Relaxed structures from a DFT study of these cases:
- a 2-atom Mo cluster on fluorinated α-Al2O3(0001), with 15.3 bridging F per nm²
- a single Mo adatom on fluorinated α-Al2O3(0001), with 15.3 bridging F per nm²
- a 3-atom Mo cluster on fluorinated α-Al2O3(0001), with 15.3 bridging F per nm²
- a 4-atom Mo cluster on fluorinated α-Al2O3(0001), with 15.3 bridging F per nm²
- a 5-atom Mo cluster on fluorinated α-Al2O3(0001), with 15.3 bridging F per nm²
- a 6-atom Mo cluster on fluorinated α-Al2O3(0001), with 15.3 bridging F per nm²

They can include metastable forms and reference structures, such as a clean host or a free molecule. Learned potentials proposed many of the starting structures, and made any amorphous part.

A slab (Al42F42Mo2O42), relaxed in r2SCAN+rVV10 with the first 28 atoms held:
128
Lattice="12.5758 0 0 -6.2879 10.891 0 0 0 24.8" pbc="T T F"
F 10.911 0.64 2
F 1.388 1.123 2
F 3.873 1.349 2
F 6.419 2.195 2
F 9.472 2.679 2
F -0.618 2.905 2
F 1.928 3.751 2
F 4.981 4.235 2
F 7.466 4.461 2
F -2.564 5.307 2
F 0.489 5.791 2
F 2.975 6.017 2
F 5.521 6.863 2
F -4.002 7.347 2
F -1.516 7.573 2
F 1.03 8.419 2
F 4.082 8.903 2
F 6.568 9.129 2
F -3.462 9.975 2
F -0.409 10.458 2
F 2.077 10.684 2
Al 5.39 1.037 2.824
Al 0.899 2.593 2.824
Al 8.984 4.149 2.824
Al 4.492 5.705 2.824
Al 0.001 7.261 2.824
Al -4.49 8.817 2.824
Al 3.594 10.373 2.824
Al 2.696 0.519 3.153
Al 10.78 2.075 3.153
Al 6.289 3.63 3.153
Al 1.797 5.186 3.152
Al -2.694 6.742 3.153
Al 5.391 8.298 3.153
Al 0.899 9.854 3.153
O 4.279 0.076 4.066
O 6.778 0.556 4.066
O 9.605 0.924 4.065
O -0.212 1.632 4.065
O 2.287 2.112 4.066
O 5.113 2.48 4.065
O 7.873 3.188 4.066
O 10.371 3.668 4.066
O 0.621 4.036 4.066
O 3.381 4.744 4.066
O 5.88 5.223 4.066
O 8.706 5.591 4.066
O -1.11 6.299 4.065
O 1.389 6.779 4.065
O 4.215 7.147 4.066
O 6.975 7.856 4.066
O -3.102 8.336 4.066
O -0.276 8.703 4.066
O 2.484 9.412 4.066
O 4.982 9.892 4.066
O -4.767 10.259 4.067
Al 0.001 0 4.881
Al 8.086 1.556 4.881
Al 3.594 3.112 4.879
Al -0.898 4.668 4.882
Al 7.187 6.224 4.881
Al 2.696 7.78 4.881
Al -1.795 9.335 4.883
Al 5.391 1.037 5.425
Al 0.897 2.596 5.424
Al 8.983 4.149 5.426
Al 4.492 5.706 5.426
Al 0.001 7.261 5.425
Al -4.49 8.816 5.426
Al 3.595 10.372 5.426
O 8.362 0.113 6.24
O 11.189 0.483 6.241
O 1.111 0.963 6.24
O 3.868 1.67 6.238
O 6.697 2.038 6.241
O 9.196 2.517 6.242
O -0.621 3.225 6.243
O 2.205 3.594 6.242
O 4.706 4.073 6.242
O 7.463 4.78 6.241
O -2.286 5.15 6.242
O 0.214 5.629 6.242
O 2.972 6.335 6.242
O 5.799 6.705 6.242
O 8.298 7.183 6.241
O -1.52 7.892 6.241
O 1.31 8.261 6.239
O 3.809 8.74 6.241
O 6.567 9.449 6.243
O -3.183 9.818 6.244
O -0.684 10.296 6.241
Al 2.691 0.521 7.151
Al 10.78 2.075 7.163
Al 6.29 3.63 7.162
Al 1.797 5.188 7.163
Al -2.695 6.742 7.163
Al 5.392 8.298 7.163
Al 0.902 9.853 7.159
Al 0 0 7.478
Al 8.085 1.555 7.478
Al 3.593 3.114 7.474
Al -0.898 4.669 7.478
Al 7.187 6.223 7.478
Al 2.698 7.78 7.477
Al -1.793 9.332 7.481
F 7.053 0.399 8.305
F 9.6 1.241 8.31
F -0.481 1.471 8.308
F 2.565 1.957 8.309
F 5.106 2.796 8.313
F 7.598 3.024 8.31
F -1.926 3.512 8.311
F 0.617 4.353 8.309
F 3.108 4.58 8.311
F 6.156 5.067 8.309
F 8.702 5.907 8.309
F -1.382 6.138 8.31
F 1.666 6.626 8.31
F 4.212 7.464 8.31
F 6.702 7.692 8.31
F -2.828 8.181 8.308
F -0.272 9.004 8.296
F 2.213 9.249 8.309
F 5.262 9.736 8.312
F -4.769 10.582 8.309
F -2.279 10.814 8.307
Mo 4.585 0.322 11.25
Mo -0.643 9.614 11.838

A slab (Al42F42Mo2O42), relaxed in r2SCAN+rVV10 with the first 28 atoms held:
128
Lattice="12.5758 0 0 -6.2879 10.891 0 0 0 24.8" pbc="T T F"
F 10.911 0.64 2
F 1.388 1.123 2
F 3.873 1.349 2
F 6.419 2.195 2
F 9.472 2.679 2
F -0.618 2.905 2
F 1.928 3.751 2
F 4.981 4.235 2
F 7.466 4.461 2
F -2.564 5.307 2
F 0.489 5.791 2
F 2.975 6.017 2
F 5.521 6.863 2
F -4.002 7.347 2
F -1.516 7.573 2
F 1.03 8.419 2
F 4.082 8.903 2
F 6.568 9.129 2
F -3.462 9.975 2
F -0.409 10.458 2
F 2.077 10.684 2
Al 5.39 1.037 2.824
Al 0.899 2.593 2.824
Al 8.984 4.149 2.824
Al 4.492 5.705 2.824
Al 0.001 7.261 2.824
Al -4.49 8.817 2.824
Al 3.594 10.373 2.824
Al 2.696 0.519 3.153
Al 10.78 2.075 3.153
Al 6.289 3.631 3.152
Al 1.797 5.186 3.153
Al -2.694 6.742 3.153
Al 5.391 8.298 3.153
Al 0.899 9.854 3.153
O 4.28 0.076 4.066
O 6.778 0.556 4.066
O 9.605 0.924 4.065
O -0.212 1.631 4.066
O 2.287 2.112 4.066
O 5.112 2.48 4.066
O 7.873 3.188 4.066
O 10.372 3.668 4.066
O 0.622 4.035 4.066
O 3.381 4.744 4.066
O 5.88 5.224 4.065
O 8.706 5.591 4.066
O -1.11 6.3 4.066
O 1.388 6.78 4.066
O 4.215 7.148 4.065
O 6.975 7.855 4.065
O -3.102 8.336 4.066
O -0.276 8.704 4.066
O 2.483 9.412 4.067
O 4.982 9.891 4.066
O -4.767 10.259 4.066
Al 0.001 0 4.882
Al 8.085 1.556 4.879
Al 3.593 3.113 4.881
Al -0.897 4.668 4.881
Al 7.187 6.223 4.88
Al 2.696 7.779 4.883
Al -1.796 9.336 4.881
Al 5.389 1.04 5.425
Al 0.899 2.593 5.426
Al 8.984 4.149 5.426
Al 4.492 5.706 5.425
Al 0.001 7.26 5.426
Al -4.489 8.817 5.425
Al 3.594 10.372 5.426
O 8.36 0.115 6.238
O 11.188 0.483 6.241
O 1.112 0.961 6.243
O 3.869 1.669 6.242
O 6.697 2.039 6.242
O 9.197 2.517 6.242
O -0.621 3.224 6.242
O 2.206 3.594 6.242
O 4.705 4.074 6.243
O 7.464 4.78 6.242
O -2.285 5.15 6.241
O 0.213 5.628 6.241
O 2.97 6.336 6.24
O 5.802 6.706 6.238
O 8.3 7.185 6.242
O -1.518 7.893 6.242
O 1.308 8.262 6.243
O 3.807 8.74 6.242
O 6.567 9.448 6.24
O -3.183 9.818 6.242
O -0.685 10.298 6.24
Al 2.695 0.519 7.163
Al 10.78 2.074 7.163
Al 6.288 3.631 7.162
Al 1.796 5.186 7.162
Al -2.693 6.742 7.163
Al 5.394 8.298 7.157
Al 0.896 9.857 7.153
Al 0 -0.001 7.478
Al 8.085 1.558 7.475
Al 3.593 3.112 7.477
Al -0.898 4.667 7.477
Al 7.189 6.223 7.476
Al 2.697 7.777 7.482
Al -1.796 9.335 7.477
F 7.056 0.402 8.31
F 9.597 1.241 8.312
F -0.486 1.468 8.311
F 2.565 1.957 8.311
F 5.108 2.8 8.311
F 7.598 3.025 8.311
F -1.926 3.511 8.311
F 0.617 4.351 8.308
F 3.108 4.582 8.311
F 6.157 5.07 8.311
F 8.702 5.91 8.311
F -1.382 6.137 8.309
F 1.66 6.624 8.306
F 4.22 7.448 8.297
F 6.705 7.693 8.308
F -2.823 8.18 8.312
F -0.278 9.025 8.309
F 2.211 9.258 8.304
F 5.259 9.732 8.307
F -4.773 10.577 8.311
F -2.281 10.804 8.31
Mo 2.647 9.271 11.444
Mo 3.811 7.65 11.646

A slab (Al42F42Mo2O42), relaxed in r2SCAN+rVV10 with the first 28 atoms held:
128
Lattice="12.5758 0 0 -6.2879 10.891 0 0 0 24.8" pbc="T T F"
F 10.911 0.64 2
F 1.388 1.123 2
F 3.873 1.349 2
F 6.419 2.195 2
F 9.472 2.679 2
F -0.618 2.905 2
F 1.928 3.751 2
F 4.981 4.235 2
F 7.466 4.461 2
F -2.564 5.307 2
F 0.489 5.791 2
F 2.975 6.017 2
F 5.521 6.863 2
F -4.002 7.347 2
F -1.516 7.573 2
F 1.03 8.419 2
F 4.082 8.903 2
F 6.568 9.129 2
F -3.462 9.975 2
F -0.409 10.458 2
F 2.077 10.684 2
Al 5.39 1.037 2.824
Al 0.899 2.593 2.824
Al 8.984 4.149 2.824
Al 4.492 5.705 2.824
Al 0.001 7.261 2.824
Al -4.49 8.817 2.824
Al 3.594 10.373 2.824
Al 2.695 0.519 3.152
Al 10.78 2.075 3.152
Al 6.288 3.63 3.152
Al 1.798 5.186 3.152
Al -2.694 6.742 3.152
Al 5.39 8.298 3.152
Al 0.9 9.854 3.152
O 4.28 0.076 4.065
O 6.777 0.555 4.066
O 9.605 0.924 4.065
O -0.211 1.633 4.065
O 2.286 2.112 4.066
O 5.114 2.479 4.066
O 7.873 3.188 4.066
O 10.371 3.668 4.066
O 0.622 4.036 4.065
O 3.382 4.744 4.065
O 5.879 5.223 4.066
O 8.707 5.592 4.066
O -1.11 6.3 4.066
O 1.388 6.779 4.066
O 4.215 7.147 4.065
O 6.975 7.856 4.065
O -3.103 8.335 4.065
O -0.276 8.703 4.065
O 2.484 9.412 4.066
O 4.981 9.891 4.065
O -4.768 10.259 4.066
Al 0 0.001 4.881
Al 8.085 1.556 4.881
Al 3.594 3.112 4.881
Al -0.897 4.668 4.881
Al 7.186 6.224 4.88
Al 2.696 7.779 4.881
Al -1.796 9.335 4.878
Al 5.39 1.038 5.426
Al 0.899 2.593 5.426
Al 8.983 4.148 5.426
Al 4.492 5.705 5.426
Al 0.002 7.26 5.425
Al -4.493 8.819 5.424
Al 3.594 10.372 5.425
O 8.362 0.113 6.241
O 11.188 0.483 6.241
O 1.112 0.961 6.241
O 3.87 1.668 6.241
O 6.697 2.038 6.241
O 9.197 2.516 6.241
O -0.623 3.223 6.24
O 2.208 3.595 6.239
O 4.706 4.072 6.241
O 7.464 4.781 6.242
O -2.285 5.151 6.244
O 0.213 5.628 6.242
O 2.971 6.336 6.241
O 5.799 6.706 6.241
O 8.297 7.186 6.239
O -1.52 7.892 6.24
O 1.307 8.263 6.241
O 3.807 8.74 6.242
O 6.564 9.448 6.241
O -3.184 9.818 6.241
O -0.683 10.295 6.241
Al -2.699 6.744 7.15
Al 2.694 0.521 7.164
Al 10.779 2.073 7.164
Al 6.289 3.63 7.164
Al 1.799 5.185 7.163
Al 5.39 8.298 7.164
Al 0.901 9.854 7.16
Al 0 0 7.477
Al 8.085 1.556 7.478
Al 3.594 3.112 7.478
Al -0.895 4.66 7.478
Al 7.186 6.223 7.478
Al 2.697 7.779 7.477
Al -1.798 9.339 7.472
F 7.056 0.399 8.309
F 9.599 1.24 8.309
F -0.486 1.469 8.31
F 2.565 1.958 8.31
F 5.109 2.799 8.311
F 7.599 3.024 8.31
F -1.93 3.513 8.308
F 0.622 4.346 8.302
F 3.111 4.583 8.307
F 6.159 5.069 8.311
F 8.706 5.913 8.307
F -1.376 6.145 8.309
F 1.66 6.626 8.307
F 4.21 7.465 8.31
F 6.703 7.692 8.31
F -2.822 8.179 8.31
F -0.283 9.017 8.31
F 2.207 9.247 8.311
F 5.259 9.736 8.31
F -4.772 10.578 8.31
F -2.282 10.803 8.311
Mo -0.629 6.883 11.04
Mo 0.055 5.407 12.217

A slab (Al42F42Mo2O42), relaxed in r2SCAN+rVV10 with the first 28 atoms held:
128
Lattice="12.5758 0 0 -6.2879 10.891 0 0 0 24.8" pbc="T T F"
F 10.911 0.64 2
F 1.388 1.123 2
F 3.873 1.349 2
F 6.419 2.195 2
F 9.472 2.679 2
F -0.618 2.905 2
F 1.928 3.751 2
F 4.981 4.235 2
F 7.466 4.461 2
F -2.564 5.307 2
F 0.489 5.791 2
F 2.975 6.017 2
F 5.521 6.863 2
F -4.002 7.347 2
F -1.516 7.573 2
F 1.03 8.419 2
F 4.082 8.903 2
F 6.568 9.129 2
F -3.462 9.975 2
F -0.409 10.458 2
F 2.077 10.684 2
Al 5.39 1.037 2.824
Al 0.899 2.593 2.824
Al 8.984 4.149 2.824
Al 4.492 5.705 2.824
Al 0.001 7.261 2.824
Al -4.49 8.817 2.824
Al 3.594 10.373 2.824
Al 2.696 0.519 3.152
Al 10.78 2.075 3.152
Al 6.289 3.63 3.152
Al 1.797 5.186 3.152
Al -2.694 6.742 3.152
Al 5.39 8.298 3.151
Al 0.899 9.854 3.152
O 4.28 0.076 4.066
O 6.778 0.556 4.066
O 9.605 0.924 4.066
O -0.211 1.632 4.066
O 2.287 2.112 4.066
O 5.113 2.479 4.066
O 7.873 3.188 4.066
O 10.371 3.668 4.065
O 0.622 4.035 4.066
O 3.382 4.744 4.066
O 5.88 5.224 4.066
O 8.706 5.591 4.065
O -1.11 6.3 4.066
O 1.388 6.779 4.066
O 4.216 7.148 4.066
O 6.975 7.856 4.066
O -3.103 8.336 4.066
O -0.276 8.703 4.066
O 2.483 9.412 4.066
O 4.981 9.892 4.065
O -4.767 10.259 4.066
Al 0.001 0 4.879
Al 8.085 1.556 4.882
Al 3.594 3.112 4.881
Al -0.897 4.668 4.881
Al 7.188 6.223 4.881
Al 2.695 7.78 4.882
Al -1.796 9.335 4.88
Al 5.391 1.037 5.426
Al 0.899 2.594 5.426
Al 8.983 4.148 5.425
Al 4.493 5.705 5.427
Al 0.002 7.26 5.426
Al -4.491 8.816 5.425
Al 3.593 10.374 5.425
O 8.361 0.113 6.242
O 11.188 0.483 6.241
O 1.113 0.961 6.242
O 3.87 1.667 6.242
O 6.697 2.038 6.242
O 9.197 2.517 6.242
O -0.621 3.224 6.242
O 2.206 3.594 6.242
O 4.705 4.072 6.241
O 7.463 4.779 6.241
O -2.284 5.149 6.239
O 0.215 5.628 6.242
O 2.973 6.336 6.242
O 5.8 6.707 6.244
O 8.3 7.184 6.241
O -1.52 7.892 6.243
O 1.308 8.261 6.243
O 3.807 8.742 6.24
O 6.564 9.45 6.239
O -3.184 9.817 6.243
O -0.684 10.296 6.242
Al 2.696 0.519 7.162
Al 10.779 2.077 7.164
Al 6.288 3.629 7.165
Al 1.798 5.187 7.165
Al -2.692 6.739 7.158
Al 5.387 8.301 7.155
Al 0.9 9.854 7.164
Al -0.002 0.004 7.474
Al 8.085 1.556 7.478
Al 3.594 3.111 7.478
Al -0.896 4.667 7.478
Al 7.188 6.217 7.478
Al 2.698 7.779 7.479
Al -1.794 9.336 7.476
F 7.055 0.4 8.31
F 9.6 1.242 8.31
F -0.485 1.47 8.31
F 2.563 1.955 8.31
F 5.108 2.795 8.31
F 7.599 3.025 8.31
F -1.927 3.514 8.31
F 0.618 4.354 8.311
F 3.109 4.58 8.311
F 6.153 5.068 8.308
F 8.707 5.906 8.304
F -1.382 6.139 8.307
F 1.668 6.625 8.311
F 4.217 7.467 8.307
F 6.716 7.705 8.301
F -2.829 8.181 8.313
F -0.282 9.021 8.311
F 2.212 9.249 8.31
F 5.262 9.736 8.31
F -4.775 10.575 8.311
F -2.284 10.801 8.313
Mo 7.819 8.223 11.039
Mo 7.175 6.78 12.279

A slab (Al42F42Mo2O42), relaxed in PBEsol with the first 28 atoms held:
128
Lattice="12.5758 0 0 -6.2879 10.891 0 0 0 24.8" pbc="T T F"
F 10.911 0.64 2
F 1.388 1.123 2
F 3.873 1.349 2
F 6.419 2.195 2
F 9.472 2.679 2
F -0.618 2.905 2
F 1.928 3.751 2
F 4.981 4.235 2
F 7.466 4.461 2
F -2.564 5.307 2
F 0.489 5.791 2
F 2.975 6.017 2
F 5.521 6.863 2
F -4.002 7.347 2
F -1.516 7.573 2
F 1.03 8.419 2
F 4.082 8.903 2
F 6.568 9.129 2
F -3.462 9.975 2
F -0.409 10.458 2
F 2.077 10.684 2
Al 5.39 1.037 2.824
Al 0.899 2.593 2.824
Al 8.984 4.149 2.824
Al 4.492 5.705 2.824
Al 0.001 7.261 2.824
Al -4.49 8.817 2.824
Al 3.594 10.373 2.824
Al 2.696 0.518 3.168
Al 10.78 2.075 3.167
Al 6.289 3.63 3.167
Al 1.797 5.186 3.167
Al -2.694 6.743 3.168
Al 5.39 8.298 3.167
Al 0.899 9.854 3.168
O 4.28 0.077 4.081
O 6.777 0.556 4.08
O 9.606 0.923 4.08
O -0.211 1.633 4.079
O 2.285 2.112 4.079
O 5.114 2.479 4.079
O 7.874 3.189 4.08
O 10.37 3.668 4.079
O 0.623 4.035 4.079
O 3.382 4.745 4.079
O 5.878 5.224 4.079
O 8.707 5.59 4.079
O -1.109 6.301 4.079
O 1.387 6.779 4.079
O 4.216 7.146 4.079
O 6.975 7.857 4.079
O -3.104 8.336 4.081
O -0.275 8.702 4.08
O 2.485 9.413 4.079
O 4.981 9.892 4.079
O -4.767 10.258 4.08
Al 0.001 0 4.903
Al 8.085 1.556 4.904
Al 3.594 3.112 4.902
Al -0.898 4.668 4.903
Al 7.187 6.224 4.903
Al 2.695 7.779 4.903
Al -1.795 9.335 4.908
Al 5.391 1.037 5.439
Al 0.899 2.594 5.438
Al 8.983 4.149 5.439
Al 4.492 5.705 5.439
Al 0.001 7.262 5.439
Al -4.49 8.816 5.44
Al 3.594 10.372 5.439
O 8.361 0.113 6.264
O 11.19 0.483 6.265
O 1.112 0.961 6.264
O 3.868 1.67 6.264
O 6.698 2.039 6.265
O 9.197 2.516 6.265
O -0.623 3.225 6.264
O 2.207 3.595 6.264
O 4.706 4.071 6.265
O 7.462 4.78 6.264
O -2.284 5.151 6.264
O 0.215 5.628 6.264
O 2.971 6.336 6.264
O 5.8 6.707 6.264
O 8.299 7.182 6.264
O -1.521 7.892 6.265
O 1.311 8.263 6.263
O 3.809 8.739 6.264
O 6.564 9.449 6.265
O -3.182 9.819 6.268
O -0.685 10.295 6.268
Al 2.693 0.52 7.185
Al 10.78 2.075 7.191
Al 6.289 3.63 7.19
Al 1.797 5.187 7.19
Al -2.695 6.742 7.191
Al 5.391 8.298 7.191
Al 0.9 9.854 7.191
Al 0 0 7.506
Al 8.085 1.555 7.508
Al 3.594 3.114 7.504
Al -0.898 4.668 7.506
Al 7.187 6.223 7.506
Al 2.697 7.78 7.505
Al -1.793 9.332 7.516
F 7.054 0.4 8.35
F 8.703 5.905 8.349
F -2.832 8.177 8.348
F -0.272 9.01 8.345
F 2.215 9.251 8.349
F 9.602 1.241 8.351
F -0.484 1.471 8.351
F 2.563 1.957 8.351
F 5.109 2.797 8.352
F 7.599 3.027 8.351
F -1.928 3.512 8.351
F 0.619 4.353 8.351
F 3.108 4.583 8.351
F 6.155 5.068 8.35
F -1.383 6.138 8.351
F 1.665 6.624 8.351
F 4.213 7.463 8.35
F 6.702 7.694 8.35
F 5.258 9.735 8.351
F -4.77 10.579 8.351
F -2.28 10.812 8.354
Mo -2.129 10.816 11.72
Mo -1.13 9.303 12.313

A slab (Al42F42Mo2O42), relaxed in rev-vdW-DF2 with the first 28 atoms held:
128
Lattice="12.5758 0 0 -6.2879 10.891 0 0 0 24.8" pbc="T T F"
F 10.911 0.64 2
F 1.388 1.123 2
F 3.873 1.349 2
F 6.419 2.195 2
F 9.472 2.679 2
F -0.618 2.905 2
F 1.928 3.751 2
F 4.981 4.235 2
F 7.466 4.461 2
F -2.564 5.307 2
F 0.489 5.791 2
F 2.975 6.017 2
F 5.521 6.863 2
F -4.002 7.347 2
F -1.516 7.573 2
F 1.03 8.419 2
F 4.082 8.903 2
F 6.568 9.129 2
F -3.462 9.975 2
F -0.409 10.458 2
F 2.077 10.684 2
Al 5.39 1.037 2.824
Al 0.899 2.593 2.824
Al 8.984 4.149 2.824
Al 4.492 5.705 2.824
Al 0.001 7.261 2.824
Al -4.49 8.817 2.824
Al 3.594 10.373 2.824
Al 2.696 0.519 3.176
Al 10.78 2.075 3.176
Al 6.289 3.63 3.176
Al 1.797 5.186 3.175
Al -2.694 6.742 3.176
Al 5.39 8.298 3.176
Al 0.899 9.854 3.176
O 4.279 0.076 4.09
O 6.778 0.556 4.09
O 9.606 0.924 4.09
O -0.212 1.633 4.09
O 2.286 2.112 4.09
O 5.114 2.48 4.089
O 7.873 3.188 4.09
O 10.371 3.667 4.09
O 0.622 4.036 4.09
O 3.381 4.744 4.09
O 5.88 5.223 4.09
O 8.707 5.591 4.09
O -1.11 6.3 4.09
O 1.389 6.779 4.089
O 4.216 7.147 4.09
O 6.974 7.856 4.09
O -3.103 8.335 4.09
O -0.276 8.703 4.09
O 2.484 9.412 4.09
O 4.982 9.891 4.09
O -4.767 10.26 4.09
Al 0.001 0 4.917
Al 8.086 1.556 4.918
Al 3.594 3.112 4.916
Al -0.898 4.668 4.918
Al 7.187 6.224 4.918
Al 2.695 7.779 4.917
Al -1.795 9.335 4.92
Al 5.391 1.037 5.457
Al 0.898 2.595 5.456
Al 8.983 4.149 5.457
Al 4.492 5.705 5.457
Al 0.001 7.261 5.457
Al -4.49 8.816 5.457
Al 3.594 10.372 5.457
O 8.36 0.112 6.285
O 11.189 0.485 6.287
O 1.113 0.961 6.284
O 3.868 1.669 6.284
O 6.697 2.041 6.286
O 9.199 2.515 6.287
O -0.624 3.224 6.286
O 2.206 3.597 6.286
O 4.708 4.071 6.286
O 7.461 4.779 6.286
O -2.285 5.152 6.286
O 0.216 5.627 6.286
O 2.97 6.335 6.286
O 5.799 6.708 6.286
O 8.3 7.182 6.285
O -1.523 7.89 6.284
O 1.31 8.264 6.283
O 3.811 8.739 6.286
O 6.564 9.447 6.287
O -3.183 9.82 6.287
O -0.683 10.295 6.286
Al 2.693 0.52 7.206
Al 10.78 2.075 7.216
Al 6.289 3.63 7.215
Al 1.797 5.187 7.216
Al -2.695 6.742 7.216
Al 5.391 8.298 7.216
Al 0.9 9.853 7.214
Al 0 0 7.537
Al 8.085 1.555 7.538
Al 3.593 3.114 7.534
Al -0.898 4.668 7.537
Al 7.187 6.223 7.537
Al 2.697 7.78 7.536
Al -1.793 9.332 7.542
F 7.04 0.404 8.376
F 9.604 1.227 8.38
F -0.473 1.479 8.38
F 2.551 1.961 8.379
F 5.11 2.782 8.381
F 7.608 3.034 8.381
F -1.941 3.517 8.38
F 0.621 4.34 8.38
F 3.118 4.591 8.381
F 6.143 5.072 8.38
F 8.705 5.893 8.379
F -1.373 6.147 8.38
F 1.653 6.63 8.38
F 4.215 7.451 8.38
F 6.713 7.702 8.38
F -2.844 8.184 8.377
F -0.27 8.994 8.369
F 2.224 9.259 8.378
F 5.246 9.74 8.381
F -4.766 10.565 8.379
F -2.267 10.823 8.375
Mo 4.473 0.189 11.551
Mo -0.811 9.551 12.127

A slab (Al42F42Mo2O42), relaxed in PBEsol with the first 28 atoms held:
128
Lattice="12.5758 0 0 -6.2879 10.891 0 0 0 24.8" pbc="T T F"
F 10.911 0.64 2
F 1.388 1.123 2
F 3.873 1.349 2
F 6.419 2.195 2
F 9.472 2.679 2
F -0.618 2.905 2
F 1.928 3.751 2
F 4.981 4.235 2
F 7.466 4.461 2
F -2.564 5.307 2
F 0.489 5.791 2
F 2.975 6.017 2
F 5.521 6.863 2
F -4.002 7.347 2
F -1.516 7.573 2
F 1.03 8.419 2
F 4.082 8.903 2
F 6.568 9.129 2
F -3.462 9.975 2
F -0.409 10.458 2
F 2.077 10.684 2
Al 5.39 1.037 2.824
Al 0.899 2.593 2.824
Al 8.984 4.149 2.824
Al 4.492 5.705 2.824
Al 0.001 7.261 2.824
Al -4.49 8.817 2.824
Al 3.594 10.373 2.824
Al 2.696 0.519 3.168
Al 10.78 2.075 3.168
Al 6.289 3.63 3.168
Al 1.797 5.186 3.168
Al -2.694 6.742 3.168
Al 5.39 8.298 3.167
Al 0.899 9.854 3.168
O 4.28 0.076 4.079
O 6.777 0.555 4.08
O 9.605 0.923 4.079
O -0.211 1.633 4.079
O 2.286 2.112 4.079
O 5.114 2.478 4.08
O 7.873 3.189 4.08
O 10.371 3.668 4.079
O 0.623 4.035 4.079
O 3.382 4.745 4.079
O 5.878 5.224 4.081
O 8.708 5.59 4.08
O -1.109 6.301 4.08
O 1.388 6.78 4.079
O 4.217 7.146 4.08
O 6.975 7.857 4.08
O -3.105 8.335 4.08
O -0.275 8.702 4.08
O 2.484 9.412 4.08
O 4.98 9.891 4.079
O -4.767 10.258 4.079
Al 0.001 0 4.903
Al 8.084 1.556 4.904
Al 3.594 3.112 4.904
Al -0.897 4.667 4.904
Al 7.188 6.223 4.905
Al 2.696 7.779 4.904
Al -1.796 9.335 4.903
Al 5.39 1.037 5.439
Al 0.899 2.594 5.439
Al 8.984 4.148 5.439
Al 4.493 5.705 5.44
Al 0.001 7.26 5.439
Al -4.491 8.816 5.439
Al 3.593 10.374 5.438
O 8.36 0.113 6.264
O 11.189 0.483 6.265
O 1.113 0.96 6.266
O 3.869 1.668 6.265
O 6.698 2.037 6.265
O 9.198 2.515 6.264
O -0.621 3.225 6.265
O 2.207 3.594 6.265
O 4.706 4.071 6.264
O 7.462 4.78 6.264
O -2.283 5.151 6.263
O 0.215 5.627 6.265
O 2.971 6.337 6.265
O 5.801 6.708 6.266
O 8.299 7.183 6.265
O -1.52 7.893 6.266
O 1.309 8.263 6.265
O 3.807 8.74 6.264
O 6.562 9.448 6.263
O -3.183 9.818 6.265
O -0.683 10.294 6.264
Al 2.696 0.519 7.19
Al 10.78 2.075 7.191
Al 6.289 3.629 7.191
Al 1.798 5.186 7.191
Al -2.694 6.74 7.188
Al 5.388 8.299 7.188
Al 0.9 9.854 7.192
Al 0 0.001 7.505
Al 8.086 1.556 7.507
Al 3.594 3.112 7.507
Al -0.897 4.668 7.508
Al 7.187 6.219 7.511
Al 2.696 7.779 7.508
Al -1.795 9.336 7.506
F 7.053 0.401 8.349
F 9.603 1.239 8.35
F 2.562 1.956 8.35
F 5.11 2.793 8.349
F -1.381 6.141 8.348
F 4.214 7.465 8.349
F -0.28 9.017 8.349
F 2.212 9.251 8.35
F -0.484 1.471 8.351
F 7.598 3.025 8.351
F -1.928 3.512 8.351
F 0.619 4.352 8.35
F 3.11 4.583 8.35
F 6.155 5.064 8.35
F 8.706 5.91 8.351
F 1.665 6.623 8.351
F 6.706 7.697 8.354
F -2.827 8.18 8.354
F 5.258 9.736 8.351
F -4.772 10.576 8.353
F -2.282 10.806 8.352
Mo 7.654 8.09 11.532
Mo 7.059 6.713 12.709
